Relaxed point defects in InVO4 (Cmcm)

Each is one defect in a periodic cell, named by the atoms that it adds and removes. Nearby atoms may have rearranged, and its site needn't be the most stable one. Unless it was free, the lattice is the bulk crystal's, which may come from another functional.

In in place of one O atom (In13O47V12, charge +1, atomic moments summing to 1.8 μB), loosely relaxed in r2SCAN:
72
Lattice="8.6173 -4.2617 0 0 8.5233 6.6446 0 -8.5233 6.6446" pbc="T T T"
In 8.584 -4.246 0
O 7.193 -4.416 1.66
V 2.838 -1.207 1.661
O 1.366 -0.211 1.663
O 4.321 -0.215 1.659
O 5.717 -6.38 3.027
O 2.851 -2.166 3.029
O 8.556 -2.136 3.042
In 2.875 -4.288 3.309
In 8.578 -4.244 3.324
In 5.707 0.025 3.308
O 8.561 -6.349 3.619
O 2.852 2.209 3.684
O 5.702 -2.068 3.801
O 1.423 -4.125 4.89
O 1.421 0.181 4.936
O 4.33 -8.329 4.974
O 7.095 -8.316 4.985
V 2.863 -7.356 4.968
V 8.59 -7.351 4.957
O 4.257 -4.093 4.993
O 7.177 -4.032 5.033
O 4.338 0.214 4.978
O 7.11 0.198 4.966
V 2.865 1.18 4.992
V 8.595 1.178 4.997
V 5.692 -3.073 5.12
O 1.43 4.412 5.07
O 5.712 -10.586 6.18
O 2.857 -6.349 6.298
O 8.552 2.17 6.34
O 0.02 -2.182 6.366
O 2.839 1.998 6.536
In 5.703 -8.49 6.649
In 2.709 -4.263 6.595
In 8.615 -4.315 6.625
O 5.638 -2.166 6.604
In 5.767 0.055 6.619
In 2.879 4.233 6.655
O 8.569 -10.66 6.925
O 5.675 -6.363 6.933
O 3.004 -2.206 6.926
O 5.717 2.162 6.918
O 2.845 6.355 6.939
O 8.579 -2.141 6.956
V 8.551 -9.719 8.306
O 7.08 -8.721 8.301
V 5.699 -5.405 8.3
O 1.419 -4.485 8.309
O 7.213 -4.507 8.301
O 4.249 -4.276 8.293
V 4.103 -2.165 8.256
V 8.572 -1.148 8.303
O 4.353 -0.212 8.286
O 7.119 -0.129 8.299
In 2.388 0.587 8.312
V 5.741 3.101 8.301
O 1.487 4.016 8.303
O 4.257 4.071 8.307
O 3.043 -2.184 9.634
O 5.671 -6.373 9.659
O 8.577 -2.128 9.66
In 8.6 -4.297 9.983
In 2.725 -4.219 10.009
O 5.663 -2.168 10.025
In 5.753 0.036 9.974
O 2.837 1.997 10.074
O 0.037 -2.166 10.24
V 5.699 -3.065 11.503
O 4.258 -4.08 11.618
O 7.185 -4.03 11.586
O 1.418 0.173 11.666

In in place of one O atom (In13O47V12, charge +3), loosely relaxed in r2SCAN:
72
Lattice="8.6173 -4.2617 0 0 8.5233 6.6446 0 -8.5233 6.6446" pbc="T T T"
O 7.187 -4.443 1.657
V 2.829 -1.177 1.658
O 1.349 -0.196 1.659
O 4.317 -0.186 1.659
O 5.706 -6.406 3.025
O 2.839 -2.133 3.029
O 8.551 -2.138 3.039
In 2.883 -4.236 3.315
In 8.568 -4.244 3.314
In 5.691 0.036 3.302
O 8.556 -6.346 3.668
O 2.871 2.094 3.66
O 5.67 -2.056 3.832
V 2.862 -7.387 4.943
O 1.441 -4.1 4.921
O 7.122 0.216 4.923
O 4.325 -8.348 4.95
O 7.123 -8.308 5.036
V 8.607 -7.327 5.009
O 4.233 -4.08 5.031
O 7.161 -4.018 5.021
O 1.396 0.171 4.987
O 4.323 0.171 5.012
V 2.86 1.135 5.018
V 8.609 1.193 4.95
O 1.442 4.42 5.036
V 5.673 -3.064 5.138
O 5.676 -10.585 6.137
O 2.867 -6.428 6.301
O 8.562 2.173 6.293
O 0.057 -2.139 6.409
O 2.876 2.041 6.503
In 2.72 -4.351 6.6
In 8.556 -4.3 6.61
O 5.613 -2.162 6.632
In 5.83 0.039 6.601
In 2.885 4.289 6.643
In 8.571 4.278 6.645
In 5.694 -8.495 6.661
O 8.552 -10.661 6.927
O 5.66 -6.345 6.948
O 0.036 2.098 6.95
O 5.705 2.123 6.928
O 2.841 6.392 6.93
O 2.975 -2.226 7.009
V 8.545 -9.721 8.305
O 7.081 -8.716 8.306
V 5.71 -5.384 8.301
O 1.456 -4.515 8.306
O 7.233 -4.489 8.301
O 4.272 -4.21 8.294
V 4.028 -2.105 8.292
V 8.599 -1.168 8.3
O 4.374 -0.296 8.302
O 7.143 -0.162 8.302
In 2.389 0.798 8.302
V 5.732 3.081 8.301
O 1.495 4.008 8.3
O 4.247 4.059 8.304
O 2.997 -2.237 9.593
O 5.658 -6.338 9.659
O 0.041 2.097 9.65
In 2.731 -4.351 10.005
In 8.557 -4.302 9.992
O 5.628 -2.163 9.983
In 5.829 0.034 10.004
O 2.878 2.041 10.102
O 0.059 -2.141 10.196
V 5.679 -3.066 11.471
O 4.238 -4.084 11.574
O 7.167 -4.022 11.584
O 1.399 0.17 11.615

In in place of one O atom (In13O47V12, charge +5), loosely relaxed in r2SCAN:
72
Lattice="8.6173 -4.2617 0 0 8.5233 6.6446 0 -8.5233 6.6446" pbc="T T T"
O 7.228 -4.447 1.657
V 2.837 -1.121 1.658
O 1.364 -0.139 1.657
O 4.301 -0.124 1.658
O 5.635 -6.503 2.962
O 2.834 -2.071 3.037
O 8.509 -2.124 3.037
In 0.014 0.05 3.318
In 5.674 0.066 3.299
In 2.806 -4.131 3.351
O 8.542 -6.326 3.686
O 2.84 2.022 3.658
O 5.582 -2.035 3.81
O 4.331 -8.331 4.894
V 2.846 -7.423 4.933
O 7.087 -4.044 4.894
O 7.122 0.221 4.894
V 8.596 1.216 4.926
V 8.596 -7.305 5.033
O 1.402 -4.098 4.951
O 4.176 -4.1 5.015
O 1.374 0.139 5.035
V 2.845 1.098 5.031
O 1.401 4.42 5.008
O 7.123 -8.301 5.067
V 5.612 -3.08 5.084
O 4.329 0.187 5.068
O 5.585 -10.555 6.143
O 2.839 -6.499 6.307
O 8.547 2.198 6.271
O 0.053 -2.126 6.444
In 8.394 -4.33 6.501
O 2.816 2.122 6.464
In 0.015 -8.472 6.64
In 2.704 -4.398 6.61
O 5.623 -2.231 6.608
In 5.94 -0.099 6.58
In 2.806 4.389 6.606
In 5.675 -8.456 6.663
O 8.508 -10.645 6.921
O 5.642 -6.299 6.947
O 0.068 1.962 6.949
O 2.837 6.447 6.928
O 2.956 -2.243 7.01
O 5.64 2.022 6.996
V 8.511 -9.706 8.302
O 7.058 -8.687 8.304
V 5.707 -5.351 8.304
O 1.446 -4.533 8.303
O 7.282 -4.503 8.302
O 4.251 -4.194 8.305
V 3.972 -2.122 8.307
O 4.447 -0.295 8.304
O 7.231 -0.272 8.303
In 3.559 1.608 8.306
V 0.051 2.951 8.302
V 5.832 3.084 8.302
O 1.536 3.923 8.302
O 4.201 3.869 8.302
O 2.951 -2.241 9.599
O 5.643 -6.3 9.661
O 0.067 1.96 9.653
In 2.703 -4.401 9.996
O 5.618 -2.231 9.991
In 5.941 -0.098 10.025
In 8.399 -4.333 10.101
O 2.814 2.126 10.146
O 0.053 -2.129 10.158
V 5.613 -3.08 11.516
O 4.178 -4.101 11.588
O 1.377 0.138 11.568
O 7.088 -4.044 11.705

In in place of one O atom (In13O47V12, charge -1), loosely relaxed in r2SCAN:
72
Lattice="8.6173 -4.2617 0 0 8.5233 6.6446 0 -8.5233 6.6446" pbc="T T T"
O 7.229 -4.459 1.662
V 2.884 -1.143 1.662
O 1.413 -0.167 1.662
O 4.384 -0.217 1.663
O 5.72 -6.402 3.031
O 2.869 -2.107 3.034
O 0.012 2.113 3.037
In 8.608 -4.27 3.342
In 5.813 -0.007 3.333
In 2.922 -4.177 3.367
O 2.906 2.227 3.504
O 0.014 -2.127 3.584
O 5.797 -2.129 3.668
V 2.918 1.25 4.848
O 7.095 -8.416 4.874
V 8.579 -7.433 4.909
O 1.498 0.249 4.852
O 4.352 0.221 4.911
O 1.491 -4.096 4.966
O 4.309 -4.064 5.006
V 5.804 -3.092 5.042
O 1.494 4.424 5.001
O 4.341 -8.314 5.052
V 2.914 -7.275 5.114
O 7.283 -4.069 5.057
O 7.1 0.096 5.099
V 8.58 1.083 5.057
O 5.798 -10.653 6.298
O 8.468 -6.579 6.32
O 2.918 2.208 6.303
O 5.692 -2.146 6.415
O 0.012 6.395 6.378
O 2.909 -6.304 6.462
In 5.806 -8.528 6.634
In 2.927 4.344 6.6
In 2.884 -4.15 6.663
In 0.173 -0.182 6.714
In 5.603 -0.034 6.673
O 0.014 -6.412 6.934
O 5.731 -6.43 6.923
O 2.704 -2.07 6.896
O 5.72 2.121 6.939
O 2.87 6.414 6.937
O 8.49 -2.138 6.976
O 7.156 -8.749 8.305
V 0.028 -5.458 8.307
V 5.719 -5.464 8.304
O 7.169 -4.512 8.3
O 1.469 -4.438 8.306
O 4.27 -4.405 8.305
V 2.533 -1.123 8.313
V 8.479 -1.135 8.304
O 4.225 -0.098 8.306
O 7.047 -0.105 8.309
In 2.284 1.49 8.305
V 5.759 3.076 8.307
O 1.591 3.807 8.304
O 4.268 4.059 8.308
O 8.5 -2.15 9.624
O 5.733 -6.437 9.68
O 2.723 -2.065 9.731
In 2.885 -4.147 9.946
In 0.174 -0.192 9.893
In 5.602 -0.033 9.941
O 5.7 -2.145 10.198
O 8.471 -6.593 10.286
O 2.912 2.211 10.306
O 4.311 -4.063 11.604
O 7.29 -4.066 11.552
V 5.808 -3.093 11.57
O 1.492 0.252 11.76
In 8.608 -4.272 13.273

In in place of one O atom (In13O47V12, charge +2, atomic moments summing to 0.9 μB), loosely relaxed in r2SCAN:
72
Lattice="8.6173 -4.2617 0 0 8.5233 6.6446 0 -8.5233 6.6446" pbc="T T T"
O 7.193 -4.424 1.659
V 2.83 -1.188 1.659
O 1.356 -0.196 1.66
O 4.314 -0.196 1.659
O 5.724 -6.388 3.028
O 2.842 -2.145 3.029
O 8.557 -2.136 3.04
In 2.884 -4.256 3.31
In 8.574 -4.238 3.319
In 5.696 0.024 3.309
O 8.559 -6.345 3.637
O 2.845 2.17 3.7
O 5.692 -2.065 3.801
V 2.852 -7.368 4.941
O 1.425 -4.109 4.893
O 4.318 -8.33 4.968
O 7.106 -8.307 5.001
V 8.595 -7.336 4.974
O 4.254 -4.092 5
O 7.179 -4.029 5.021
O 1.396 0.186 4.979
O 4.316 0.198 4.992
O 7.107 0.216 4.958
V 2.852 1.163 5.019
V 8.596 1.188 4.984
V 5.688 -3.071 5.117
O 1.423 4.414 5.068
O 5.696 -10.589 6.164
O 2.842 -6.368 6.266
O 8.56 2.176 6.323
O 0.038 -2.151 6.377
O 2.864 2.024 6.53
In 8.575 -12.762 6.643
In 2.715 -4.268 6.597
In 8.566 -4.312 6.629
O 5.654 -2.17 6.598
In 5.781 0.042 6.625
In 5.699 -8.502 6.654
In 2.885 4.269 6.652
O 8.558 -10.659 6.922
O 5.652 -6.37 6.942
O 3.028 -2.211 6.939
O 0.037 2.093 6.948
O 5.723 2.144 6.926
O 2.842 6.381 6.931
V 8.545 -9.719 8.304
O 7.076 -8.719 8.305
V 5.682 -5.413 8.303
O 1.423 -4.496 8.304
O 7.201 -4.5 8.301
O 4.239 -4.285 8.3
V 4.087 -2.157 8.287
V 8.6 -1.178 8.301
O 4.366 -0.217 8.299
O 7.142 -0.178 8.303
In 2.425 0.666 8.302
V 5.742 3.094 8.302
O 1.489 4.015 8.303
O 4.254 4.066 8.305
O 5.657 -6.365 9.667
O 3.033 -2.202 9.651
O 0.04 2.087 9.651
In 8.56 -4.315 9.975
In 2.717 -4.249 10.009
O 5.659 -2.175 10.01
In 5.777 0.033 9.979
O 2.866 2.02 10.077
O 0.043 -2.153 10.226
V 5.69 -3.071 11.492
O 4.254 -4.089 11.608
O 7.18 -4.032 11.585
O 1.395 0.179 11.62

In in place of one O atom (In13O47V12, charge +4, atomic moments summing to 0.7 μB), loosely relaxed in r2SCAN:
72
Lattice="8.6173 -4.2617 0 0 8.5233 6.6446 0 -8.5233 6.6446" pbc="T T T"
In 8.569 -4.233 0.018
O 7.18 -4.447 1.658
V 2.829 -1.145 1.659
O 1.35 -0.169 1.661
O 4.311 -0.155 1.658
O 5.712 -6.434 3.015
O 2.829 -2.102 3.032
O 8.536 -2.124 3.037
In 2.887 -4.184 3.324
In 8.566 -4.23 3.3
In 5.692 0.052 3.297
O 2.863 2.068 3.625
O 8.559 -6.338 3.689
O 5.63 -2.043 3.818
O 1.434 -4.115 4.915
O 7.124 0.208 4.918
V 8.61 1.183 4.946
O 4.317 -8.342 4.951
O 7.124 -8.314 5.04
V 2.853 -7.395 4.968
V 8.609 -7.338 5.014
O 4.212 -4.069 5.042
O 7.121 -4.024 4.965
O 1.38 0.17 4.998
O 4.315 0.181 5.009
V 2.851 1.13 4.991
O 1.434 4.406 5.044
V 5.647 -3.05 5.122
O 5.633 -10.57 6.148
O 2.863 -6.457 6.334
O 8.563 2.183 6.272
O 0.075 -2.167 6.434
In 8.472 -4.361 6.529
O 2.9 2.1 6.451
In 2.712 -4.362 6.604
O 5.616 -2.159 6.623
In 5.848 0.019 6.595
In 2.889 4.341 6.635
In 5.693 -8.476 6.663
O 8.538 -10.648 6.925
O 5.713 2.095 6.94
O 2.827 6.423 6.93
O 5.663 -6.315 6.952
O 2.963 -2.222 7.007
O 0.121 1.968 6.964
V 8.536 -9.708 8.304
O 7.076 -8.696 8.304
V 5.718 -5.357 8.303
O 1.456 -4.513 8.304
O 7.29 -4.506 8.302
O 4.277 -4.183 8.299
V 4.002 -2.099 8.295
O 4.368 -0.263 8.3
O 7.177 -0.268 8.301
In 2.624 1.101 8.302
V 0.009 2.99 8.301
V 5.738 3.069 8.302
O 1.511 3.914 8.301
O 4.225 4.013 8.303
O 2.972 -2.223 9.591
O 0.123 1.964 9.635
O 5.664 -6.311 9.658
In 2.717 -4.359 10.002
O 5.624 -2.161 9.988
In 5.848 0.015 10.007
In 8.472 -4.363 10.075
O 0.077 -2.169 10.171
O 2.9 2.099 10.153
V 5.652 -3.052 11.486
O 4.215 -4.071 11.562
O 7.125 -4.028 11.642
O 1.382 0.167 11.605

In in place of one O atom (In13O47V12, charge +6, atomic moments summing to 0.8 μB), loosely relaxed in r2SCAN:
72
Lattice="8.6173 -4.2617 0 0 8.5233 6.6446 0 -8.5233 6.6446" pbc="T T T"
O 7.231 -4.437 1.657
V 2.835 -1.129 1.659
O 1.362 -0.151 1.658
O 4.303 -0.134 1.659
O 5.639 -6.475 2.97
O 2.83 -2.076 3.041
O 8.521 -2.123 3.034
In 0.019 0.045 3.316
In 5.669 0.057 3.288
In 2.787 -4.129 3.352
O 2.848 1.969 3.647
O 8.546 -6.329 3.72
O 5.576 -2.056 3.818
O 4.332 -8.36 4.886
V 2.847 -7.456 4.922
O 7.073 -4.03 4.912
O 7.133 0.221 4.868
V 8.607 1.224 4.894
O 1.417 -4.093 4.984
O 4.162 -4.101 5.027
O 1.368 0.128 5.045
V 2.847 1.068 5.038
O 1.418 4.43 4.976
O 7.132 -8.296 5.094
V 8.608 -7.298 5.069
V 5.594 -3.086 5.093
O 4.331 0.16 5.076
O 5.581 -10.576 6.139
O 8.545 2.194 6.243
O 2.845 -6.552 6.311
In 8.391 -4.32 6.508
O 0.085 -2.115 6.481
O 2.818 2.108 6.464
In 0.021 -8.476 6.642
In 2.711 -4.481 6.618
O 5.546 -2.199 6.635
In 5.97 -0.047 6.565
In 2.79 4.395 6.608
In 5.668 -8.466 6.674
O 8.527 -10.644 6.919
O 5.644 -6.3 6.947
O 0.039 1.979 6.946
O 2.836 6.446 6.923
O 2.975 -2.221 7.043
O 5.64 2.048 6.993
V 8.515 -9.708 8.301
O 7.063 -8.696 8.304
V 5.713 -5.356 8.305
O 1.461 -4.518 8.304
O 7.273 -4.49 8.302
O 4.257 -4.172 8.302
V 4.091 -2.097 8.308
O 4.444 -0.283 8.305
O 7.211 -0.257 8.303
In 3.558 1.633 8.303
V 0.033 2.961 8.303
V 5.825 3.105 8.304
O 1.523 3.924 8.301
O 4.193 3.884 8.302
O 2.948 -2.224 9.544
O 5.647 -6.299 9.663
O 0.035 1.98 9.66
In 2.712 -4.483 9.988
O 5.545 -2.2 9.967
In 5.972 -0.047 10.042
In 8.395 -4.32 10.092
O 0.074 -2.118 10.127
O 2.814 2.107 10.139
V 5.598 -3.085 11.509
O 4.165 -4.1 11.574
O 1.372 0.121 11.556
O 7.076 -4.031 11.688

In in place of one V atom (In13O48V11, charge -2), loosely relaxed in r2SCAN:
72
Lattice="8.6173 -4.2617 0 0 8.5233 6.6446 0 -8.5233 6.6446" pbc="T T T"
O 7.197 -4.459 1.66
V 2.828 -1.205 1.66
O 1.364 -0.227 1.662
O 4.257 -0.191 1.66
O 5.751 -6.401 3.034
O 2.855 -2.162 3.04
In 2.887 -4.26 3.334
In 5.749 -0.008 3.3
In 8.605 -4.212 3.369
O 8.597 -2.208 3.446
O 8.607 -6.333 3.641
O 2.876 2.118 3.63
O 5.698 -2.149 3.653
O 4.368 -8.324 4.981
O 7.137 -8.3 4.967
V 2.878 -7.35 4.959
O 4.245 -4.062 5.026
O 1.479 -4.042 4.959
V 0.001 -3.065 4.989
V 5.736 -3.088 5.033
O 4.368 0.201 4.979
O 7.137 0.225 4.997
V 2.876 1.174 5.004
O 1.48 4.485 5.002
V 0.001 5.46 4.974
O 7.151 -4.147 5.069
O 1.46 0.119 5.059
O 5.7 -10.672 6.313
O 2.881 -6.41 6.336
O 8.607 2.192 6.323
O 0.012 -2.135 6.375
O 5.762 -2.108 6.394
O 2.887 2.15 6.371
O 8.605 -10.729 6.521
In 5.754 0.007 6.637
In 2.886 4.264 6.63
In 5.749 -8.531 6.664
In 2.841 -4.267 6.673
In 0.008 -0.014 6.652
O 5.685 -6.383 6.92
O 2.937 -2.101 6.928
O 0.008 2.114 6.938
O 5.75 2.123 6.929
O 2.855 6.363 6.924
In 8.606 -9.865 8.306
O 6.994 -8.59 8.304
V 5.752 -5.451 8.305
O 7.252 -4.477 8.305
O 4.334 -4.414 8.304
O 1.589 -4.308 8.305
V 2.904 -1.164 8.305
O 1.414 -0.188 8.305
O 4.372 -0.153 8.305
O 7.159 -0.184 8.305
V 0.008 3.073 8.304
V 5.748 3.078 8.304
O 1.484 4.056 8.305
O 4.269 4.069 8.305
O 5.683 -6.383 9.69
O 2.939 -2.099 9.683
O 0.008 2.113 9.67
In 2.845 -4.264 9.936
In 0.009 -0.013 9.957
In 5.754 0.006 9.971
O 0.01 -2.134 10.232
O 5.763 -2.109 10.216
O 2.886 2.149 10.238
O 7.155 -4.143 11.541
O 1.461 0.12 11.55
O 4.247 -4.063 11.584
V 5.738 -3.089 11.578
In 8.607 -4.209 13.242

In in place of one V atom (In13O48V11, charge -1, atomic moments summing to 0.8 μB), loosely relaxed in r2SCAN:
72
Lattice="8.6173 -4.2617 0 0 8.5233 6.6446 0 -8.5233 6.6446" pbc="T T T"
O 7.208 -4.432 1.661
V 2.825 -1.198 1.66
O 1.351 -0.202 1.663
O 4.249 -0.182 1.659
O 5.756 -6.39 3.031
O 2.853 -2.153 3.038
In 2.872 -4.261 3.329
In 5.724 0.014 3.3
In 8.601 -4.302 3.364
O 8.601 -2.229 3.438
O 8.607 -6.4 3.616
O 5.767 -2.139 3.616
O 2.818 2.132 3.608
O 4.354 -8.309 4.988
O 7.133 -8.324 4.983
V 2.859 -7.344 4.979
O 1.482 -4.064 4.979
O 7.174 -4.144 5.043
O 4.259 -4.045 4.996
V -0.001 -3.095 4.994
V 5.757 -3.084 5.002
O 1.438 0.123 5.031
O 4.353 0.215 4.972
O 7.133 0.201 4.98
V 2.858 1.179 4.983
O 1.483 4.461 4.981
V 0 5.43 4.97
O 5.767 -10.661 6.348
O 8.609 2.124 6.348
O 2.825 -6.391 6.356
O 0.01 -2.139 6.361
O 5.768 -2.106 6.359
O 2.872 2.147 6.351
O 8.612 -10.757 6.541
In 5.751 0.012 6.635
In 2.873 4.262 6.633
In 5.723 -8.509 6.663
In 2.883 -4.236 6.668
In 0.011 -0.018 6.655
O 5.675 -6.371 6.916
O 2.943 -2.085 6.924
O 0.002 2.108 6.935
O 5.756 2.134 6.931
O 2.852 6.371 6.927
In 8.614 -9.79 8.307
O 6.987 -8.587 8.304
V 5.753 -5.442 8.305
O 7.257 -4.482 8.306
O 4.349 -4.388 8.304
O 1.613 -4.309 8.304
V 2.909 -1.151 8.305
O 1.414 -0.186 8.306
O 7.149 -0.194 8.304
O 4.375 -0.14 8.305
V 0.001 3.066 8.304
V 5.746 3.089 8.304
O 1.48 4.05 8.304
O 4.264 4.067 8.304
O 5.671 -6.371 9.693
O 2.945 -2.085 9.686
O 0.003 2.109 9.673
In 2.885 -4.236 9.94
In 0.012 -0.016 9.956
In 5.752 0.011 9.972
O 0.008 -2.138 10.247
O 5.768 -2.106 10.25
O 2.872 2.148 10.257
O 7.178 -4.137 11.568
O 4.261 -4.046 11.611
V 5.757 -3.082 11.608
O 1.439 0.125 11.578
In 8.604 -4.302 13.249
